Relaxed structures: Pm-3m FeCo(110) on Fm-3m Ba2MgWO6(110)

4 cells of FeCo(110) on 1 of Ba2MgWO6(110), with [001] along [1-10]; the film is strained by +1.0% and +1.0% in the plane and −1.1% along its normal. The learned potential PET-MAD placed the film on the substrate, for up to three pairs of terminations. DFT then relaxed up to 6 Å on each side of the interface, with the rest of the substrate held and the rest of the film rigid, and the same atoms of each slab alone.

The interface (14 Ba, 24 Co, 24 Fe, 7 Mg, 42 O and 7 W atoms), relaxed in r2SCAN+rVV10:
118
Lattice="5.7104 0 0 0 8.0757 0 0 0 44.8" pbc="T T F"
O 1.409 4.038 6.693
O 4.299 4.038 6.692
W 5.709 4.04 7.795
O 5.707 2.029 7.942
O 5.709 6.047 7.939
Ba 2.855 2.199 7.977
Ba 2.856 5.879 7.979
Mg 5.709 0.002 8.268
O 1.367 4.038 9.349
O 4.342 4.039 9.348
O 1.541 8.074 9.418
O 4.168 8.073 9.417
W 2.856 0.001 10.849
O 2.855 1.92 10.83
Ba 0.001 2.101 10.789
Mg 2.855 4.038 10.806
Ba 0 5.977 10.791
O 2.853 6.156 10.832
O 1.49 0 12.187
O 4.22 0 12.187
O 1.365 4.038 12.312
O 4.346 4.038 12.312
Mg 0 0 13.677
Ba 2.855 2.019 13.677
O 0 2.108 13.677
W 0 4.038 13.677
O 0 5.968 13.677
Ba 2.855 6.057 13.677
O 1.365 4.038 15.042
O 4.346 4.038 15.042
O 1.49 0 15.167
O 4.22 0 15.167
W 2.855 0 16.532
O 2.855 1.93 16.532
Ba 0 2.019 16.532
Mg 2.855 4.038 16.532
Ba 0 6.057 16.532
O 2.855 6.146 16.532
O 1.49 0 17.897
O 4.22 0 17.897
O 1.365 4.038 18.023
O 4.346 4.038 18.023
Mg 0 0 19.387
Ba 2.855 2.019 19.387
O 0 2.108 19.387
W 0 4.038 19.387
O 0 5.968 19.387
Ba 2.855 6.057 19.387
O 1.365 4.038 20.752
O 4.346 4.038 20.752
O 1.484 0 20.923
O 4.227 0 20.923
Ba 0 2.023 22.239
Mg 2.855 4.038 22.238
Ba 0 6.052 22.239
W 2.855 0 22.278
O 2.855 1.918 22.252
O 2.855 6.157 22.252
O 1.521 0 23.687
O 4.189 0 23.688
O 1.383 4.037 23.68
O 4.327 4.037 23.68
Mg 0 0 25.016
O -0.001 2.092 24.999
W 0 4.037 25.028
O 0 5.982 25
Ba 2.855 2.092 25.162
Ba 2.856 5.983 25.161
O 1.364 4.037 26.344
O 4.346 4.037 26.344
Fe 1.527 4.031 28.21
Fe 4.183 4.031 28.21
Fe 1.463 8.069 28.24
Fe 4.246 8.069 28.24
Co -0.001 1.945 28.3
Co -0.001 6.118 28.3
Co 2.854 1.967 28.433
Co 2.855 6.096 28.434
Fe 1.407 2.017 30.247
Fe 4.303 2.017 30.247
Co 0 4.031 30.22
Fe 1.407 6.045 30.248
Fe 4.303 6.045 30.247
Co 2.855 4.031 30.277
Co -0.001 8.069 30.258
Co 2.855 8.069 30.286
Co 2.855 2.014 32.25
Fe 1.423 4.031 32.235
Fe 4.287 4.031 32.235
Co 2.855 6.048 32.25
Fe 1.427 8.069 32.242
Fe 4.282 8.069 32.242
Co -0.001 2.012 32.252
Co -0.001 6.049 32.252
Fe 1.427 2.012 34.222
Fe 4.282 2.012 34.222
Co 2.855 4.031 34.222
Co 5.71 4.031 34.222
Fe 1.427 6.05 34.222
Fe 4.282 6.05 34.222
Co 2.855 8.069 34.222
Co 5.71 8.069 34.222
Co 2.855 2.012 36.2
Co 5.71 2.012 36.2
Fe 1.427 4.031 36.2
Fe 4.282 4.031 36.2
Co 2.855 6.05 36.2
Co 5.71 6.05 36.2
Fe 1.427 8.069 36.2
Fe 4.282 8.069 36.2
Fe 1.427 2.012 38.179
Fe 4.282 2.012 38.179
Co 2.855 4.031 38.179
Co 5.71 4.031 38.179
Fe 1.427 6.05 38.179
Fe 4.282 6.05 38.179
Co 2.855 8.069 38.179
Co 5.71 8.069 38.179

The strained slab of Pm-3m FeCo(110) alone (24 Co and 24 Fe atoms), relaxed in r2SCAN+rVV10:
48
Lattice="5.7104 0 0 0 8.0757 0 0 0 23.04" pbc="T T F"
Fe 1.424 0.002 6.555
Fe 4.279 0.002 6.555
Co 2.851 2.021 6.631
Co 5.706 2.021 6.631
Fe 1.424 4.04 6.555
Fe 4.279 4.04 6.555
Co 2.851 6.059 6.631
Co 5.706 6.059 6.631
Co 2.851 0.003 8.544
Co 5.706 0.003 8.544
Fe 1.424 2.022 8.52
Fe 4.279 2.022 8.52
Co 2.851 4.041 8.544
Co 5.706 4.041 8.544
Fe 1.424 6.06 8.52
Fe 4.279 6.06 8.52
Fe 1.424 0.001 10.528
Fe 4.279 0.001 10.528
Co 2.851 2.02 10.532
Co 5.706 2.02 10.532
Fe 1.424 4.039 10.528
Fe 4.279 4.039 10.528
Co 2.851 6.058 10.532
Co 5.706 6.058 10.532
Co 2.851 0.002 12.509
Co 5.706 0.002 12.509
Fe 1.424 2.021 12.509
Fe 4.279 2.021 12.509
Co 2.851 4.04 12.509
Co 5.706 4.04 12.509
Fe 1.424 6.059 12.509
Fe 4.279 6.059 12.509
Fe 1.424 0.002 14.488
Fe 4.279 0.002 14.488
Co 2.851 2.021 14.488
Co 5.706 2.021 14.488
Fe 1.424 4.04 14.488
Fe 4.279 4.04 14.488
Co 2.851 6.059 14.488
Co 5.706 6.059 14.488
Co 2.851 0.002 16.466
Co 5.706 0.002 16.466
Fe 1.424 2.021 16.466
Fe 4.279 2.021 16.466
Co 2.851 4.04 16.466
Co 5.706 4.04 16.466
Fe 1.424 6.059 16.466
Fe 4.279 6.059 16.466
